Relaxed structures: P42/mnm ZnF2(110) on Cmce Ba5Sb4(100)

4 cells of ZnF2(110) on 1 of Ba5Sb4(100), with [1-1-2] along [010]; the film is strained by +2.6% and −3.0% in the plane and −0.5% along its normal. The learned potential PET-MAD placed the film on the substrate, for up to three pairs of terminations. DFT then relaxed up to 6 Å on each side of the interface, with the rest of the substrate held and the rest of the film rigid, and the same atoms of each slab alone.

The interface (30 Ba, 96 F, 24 Sb and 48 Zn atoms), relaxed in r2SCAN+rVV10:
198
Lattice="9.0642 0 0 0 9.1066 0 0 0 60.48" pbc="T T F"
Sb 9.062 -0.001 7.688
Sb 4.533 4.553 7.692
Ba 2.857 1.688 8.58
Ba 7.39 2.866 8.587
Ba 1.677 6.245 8.582
Ba 6.205 7.418 8.587
Sb 5.549 1.024 11.086
Sb 1.018 3.528 11.083
Sb 8.053 5.58 11.085
Sb 3.52 8.085 11.09
Ba 4.533 4.554 11.178
Ba 9.063 9.105 11.177
Ba 2.992 1.511 13.725
Ba 7.524 3.042 13.725
Ba 1.54 6.064 13.725
Ba 6.072 7.596 13.725
Sb 0 0 14.661
Sb 4.532 4.553 14.661
Sb 4.532 0 16.491
Sb 0 4.553 16.491
Ba 7.524 1.511 17.426
Ba 2.992 3.042 17.426
Ba 6.072 6.064 17.426
Ba 1.54 7.596 17.426
Ba 4.532 0 20.029
Sb 1.024 1.03 20.029
Sb 5.556 3.524 20.029
Ba 0 4.553 20.029
Sb 3.509 5.583 20.029
Sb 8.041 8.077 20.029
Ba 7.524 1.511 22.631
Ba 2.992 3.042 22.631
Ba 6.072 6.064 22.631
Ba 1.54 7.596 22.631
Sb 4.532 0 23.567
Sb 0 4.553 23.567
Sb 0 0 25.397
Sb 4.532 4.553 25.397
Ba 2.992 1.511 26.332
Ba 7.524 3.042 26.332
Ba 1.54 6.064 26.332
Ba 6.072 7.596 26.332
Sb 1.011 3.514 28.912
Ba 4.489 4.537 28.876
Sb 8.028 5.571 28.909
Ba 9.031 9.066 28.876
Sb 5.514 1.001 28.954
Sb 3.481 8.063 28.981
Ba 7.528 3.022 31.471
Ba 2.995 1.348 31.701
Ba 1.381 5.964 31.713
Ba 5.833 7.592 31.72
Sb 4.443 4.442 32.197
Sb 8.92 9.026 32.203
F 8.978 4.5 33.279
F 4.796 0.319 33.405
F 2.506 7.091 33.844
F 7.009 2.526 33.871
F 5.27 7.103 34.533
F 2.475 0.75 34.586
Zn 0.183 0.34 34.704
Zn 4.84 4.755 34.703
Zn 3.714 8.314 34.874
Zn 8.193 3.721 35.005
Zn 5.916 1.424 35.073
F 0.566 2.372 35.058
F 2.626 4.577 35.1
F 6.859 5.171 35.072
F 0.007 7.237 35.126
F 7.217 0 35.24
Zn 2.516 2.631 35.181
F 4.489 2.725 35.239
Zn 7.128 7.126 35.177
Zn 1.518 6.104 35.365
F 4.736 0.239 36.271
F 0.251 4.842 36.309
F 7.084 2.61 36.361
F 2.707 7.297 36.373
F 0.34 0.293 36.887
F 4.775 4.936 36.879
F 2.516 2.57 37.112
F 7.034 7.135 37.108
F 2.292 5.14 38.239
F 0.531 6.901 38.238
Zn 4.801 0.316 38.301
F 6.82 0.561 38.29
Zn 1.368 1.427 38.309
F 5.037 2.343 38.29
Zn 7.065 2.594 38.317
F 0.022 2.842 38.334
Zn 3.692 3.76 38.271
F 7.308 4.622 38.331
Zn 0.258 4.86 38.322
Zn 5.902 5.978 38.306
Zn 2.558 7.175 38.349
Zn 8.226 8.311 38.269
F 2.788 0.083 38.363
F 4.57 7.404 38.372
F 0.266 0.317 39.602
F 2.532 2.594 39.602
F 4.798 4.87 39.602
F 7.064 7.147 39.602
F 4.8 0.315 40.3
F 7.066 2.592 40.3
F 0.267 4.869 40.3
F 2.533 7.145 40.3
F 7.304 0.064 41.6
Zn 0.264 0.318 41.598
F 2.287 0.572 41.596
Zn 5.929 1.457 41.598
F 0.506 2.341 41.6
Zn 2.53 2.595 41.598
F 4.553 2.848 41.596
Zn 8.195 3.734 41.598
F 2.772 4.618 41.6
Zn 4.796 4.871 41.598
F 6.819 5.125 41.596
Zn 1.397 6.011 41.598
F 5.038 6.894 41.6
Zn 7.062 7.148 41.598
F 0.021 7.402 41.596
Zn 3.663 8.287 41.598
F 4.798 0.317 42.896
F 7.064 2.594 42.896
F 0.266 4.87 42.896
F 2.532 7.147 42.896
F 0.267 0.315 43.594
F 2.533 2.592 43.594
F 4.8 4.869 43.594
F 7.066 7.145 43.594
F 2.772 0.064 44.895
Zn 4.796 0.318 44.893
F 6.819 0.572 44.89
Zn 1.397 1.457 44.893
F 5.038 2.341 44.895
Zn 7.062 2.595 44.893
F 0.021 2.848 44.89
Zn 3.663 3.734 44.893
F 7.304 4.618 44.895
Zn 0.264 4.871 44.893
F 2.287 5.125 44.89
Zn 5.929 6.011 44.893
F 0.506 6.894 44.895
Zn 2.53 7.148 44.893
F 4.553 7.402 44.89
Zn 8.195 8.287 44.893
F 0.266 0.317 46.19
F 2.532 2.594 46.19
F 4.798 4.87 46.19
F 7.064 7.147 46.19
F 4.8 0.315 46.888
F 7.066 2.592 46.888
F 0.267 4.869 46.888
F 2.533 7.145 46.888
Zn 5.931 1.455 48.137
Zn 8.197 3.732 48.137
Zn 1.399 6.009 48.137
Zn 3.664 8.285 48.137
F 7.306 0.071 48.176
Zn 0.266 0.317 48.228
F 2.29 0.564 48.174
F 0.508 2.348 48.176
Zn 2.532 2.594 48.228
F 4.556 2.84 48.174
F 2.774 4.625 48.176
Zn 4.798 4.87 48.228
F 6.822 5.117 48.174
F 5.04 6.901 48.176
Zn 7.064 7.147 48.228
F 0.024 7.394 48.174
F 4.799 0.316 49.444
F 7.065 2.593 49.444
F 0.267 4.87 49.444
F 2.533 7.146 49.444
F 0.268 0.318 50.21
F 2.534 2.595 50.21
F 4.8 4.871 50.21
F 7.066 7.148 50.21
Zn 4.799 0.321 51.392
Zn 7.065 2.598 51.392
Zn 0.267 4.874 51.392
Zn 2.533 7.151 51.392
F 2.827 0.026 51.606
F 6.772 0.614 51.607
F 5.093 2.302 51.606
F 9.038 2.891 51.607
F 7.359 4.579 51.606
F 2.24 5.168 51.607
F 0.561 6.856 51.606
F 4.505 7.444 51.607
Zn 1.399 1.458 51.663
Zn 3.665 3.734 51.663
Zn 5.931 6.011 51.663
Zn 8.197 8.287 51.663
F 0.267 0.319 52.771
F 2.533 2.595 52.771
F 4.799 4.872 52.771
F 7.065 7.149 52.771

The strained slab of P42/mnm ZnF2(110) alone (96 F and 48 Zn atoms), relaxed in r2SCAN+rVV10:
144
Lattice="9.0642 0 0 0 9.1066 0 0 0 33.6" pbc="T T F"
F 4.791 0.306 7.287
F 7.058 2.582 7.285
F 0.259 4.86 7.286
F 2.525 7.137 7.285
F 2.226 0.605 8.434
Zn 5.918 1.451 8.386
F 4.492 2.882 8.434
Zn 8.183 3.728 8.385
F 6.757 5.159 8.434
Zn 1.385 6.005 8.386
F 9.023 7.436 8.433
Zn 3.651 8.281 8.386
F 7.341 0.02 8.458
F 0.543 2.296 8.458
F 2.808 4.572 8.459
F 5.074 6.85 8.459
Zn 0.253 0.312 8.666
Zn 2.518 2.588 8.667
Zn 4.784 4.865 8.666
Zn 7.05 7.141 8.666
F 4.778 0.318 9.837
F 7.045 2.594 9.839
F 0.246 4.872 9.838
F 2.512 7.149 9.839
F 0.258 0.306 10.603
F 2.524 2.583 10.603
F 4.79 4.86 10.603
F 7.056 7.136 10.603
Zn 4.786 0.311 11.818
Zn 7.051 2.588 11.819
Zn 0.253 4.864 11.818
Zn 2.52 7.141 11.819
F 2.761 0.065 11.873
F 6.812 0.555 11.863
Zn 1.387 1.448 11.915
F 5.027 2.342 11.873
F 0.014 2.832 11.863
Zn 3.653 3.725 11.915
F 7.293 4.619 11.873
F 2.28 5.109 11.861
Zn 5.919 6.002 11.915
F 0.495 6.895 11.872
F 4.546 7.386 11.863
Zn 8.185 8.278 11.915
F 0.253 0.311 13.157
F 2.519 2.588 13.157
F 4.785 4.865 13.157
F 7.051 7.141 13.157
F 4.786 0.309 13.855
F 7.053 2.586 13.855
F 0.254 4.863 13.855
F 2.52 7.14 13.855
F 7.291 0.059 15.156
Zn 0.251 0.313 15.154
F 2.274 0.566 15.151
Zn 5.916 1.452 15.154
F 0.493 2.335 15.156
Zn 2.517 2.589 15.154
F 4.54 2.843 15.151
Zn 8.182 3.728 15.154
F 2.759 4.612 15.156
Zn 4.783 4.866 15.154
F 6.806 5.12 15.151
Zn 1.384 6.005 15.154
F 5.025 6.889 15.156
Zn 7.049 7.143 15.154
F 0.008 7.396 15.151
Zn 3.65 8.281 15.154
F 4.785 0.311 16.451
F 7.051 2.588 16.451
F 0.253 4.865 16.451
F 2.519 7.141 16.451
F 0.254 0.309 17.15
F 2.52 2.586 17.15
F 4.786 4.863 17.15
F 7.053 7.14 17.15
F 2.759 0.059 18.45
Zn 4.783 0.313 18.448
F 6.806 0.566 18.445
Zn 1.384 1.452 18.448
F 5.025 2.335 18.45
Zn 7.049 2.589 18.448
F 0.008 2.843 18.445
Zn 3.65 3.728 18.448
F 7.291 4.612 18.45
Zn 0.251 4.866 18.448
F 2.274 5.12 18.445
Zn 5.916 6.005 18.448
F 0.493 6.889 18.45
Zn 2.517 7.143 18.448
F 4.54 7.396 18.445
Zn 8.182 8.281 18.448
F 0.253 0.311 19.746
F 2.519 2.588 19.746
F 4.785 4.865 19.746
F 7.051 7.141 19.746
F 4.786 0.309 20.444
F 7.053 2.586 20.444
F 0.254 4.863 20.444
F 2.52 7.14 20.444
F 7.293 0.066 21.731
F 2.277 0.558 21.73
Zn 5.918 1.45 21.692
F 0.495 2.342 21.731
F 4.543 2.835 21.73
Zn 8.184 3.726 21.692
F 2.761 4.619 21.731
F 6.809 5.111 21.73
Zn 1.385 6.003 21.692
F 5.027 6.896 21.731
F 0.011 7.388 21.73
Zn 3.651 8.28 21.692
Zn 0.253 0.312 21.784
Zn 2.519 2.588 21.784
Zn 4.785 4.865 21.784
Zn 7.051 7.142 21.784
F 4.786 0.311 22.999
F 7.052 2.587 22.999
F 0.254 4.864 22.999
F 2.52 7.141 22.999
F 0.255 0.312 23.765
F 2.521 2.589 23.765
F 4.787 4.866 23.765
F 7.053 7.142 23.765
Zn 4.786 0.315 24.948
Zn 7.052 2.592 24.948
Zn 0.254 4.869 24.948
Zn 2.52 7.145 24.948
F 2.814 0.02 25.161
F 6.759 0.609 25.163
Zn 1.386 1.452 25.218
F 5.08 2.297 25.161
F 9.025 2.885 25.163
Zn 3.652 3.728 25.218
F 7.346 4.573 25.161
F 2.227 5.162 25.163
Zn 5.918 6.005 25.218
F 0.548 6.85 25.161
F 4.492 7.439 25.163
Zn 8.184 8.282 25.218
F 0.254 0.313 26.327
F 2.52 2.59 26.327
F 4.786 4.866 26.327
F 7.052 7.143 26.327
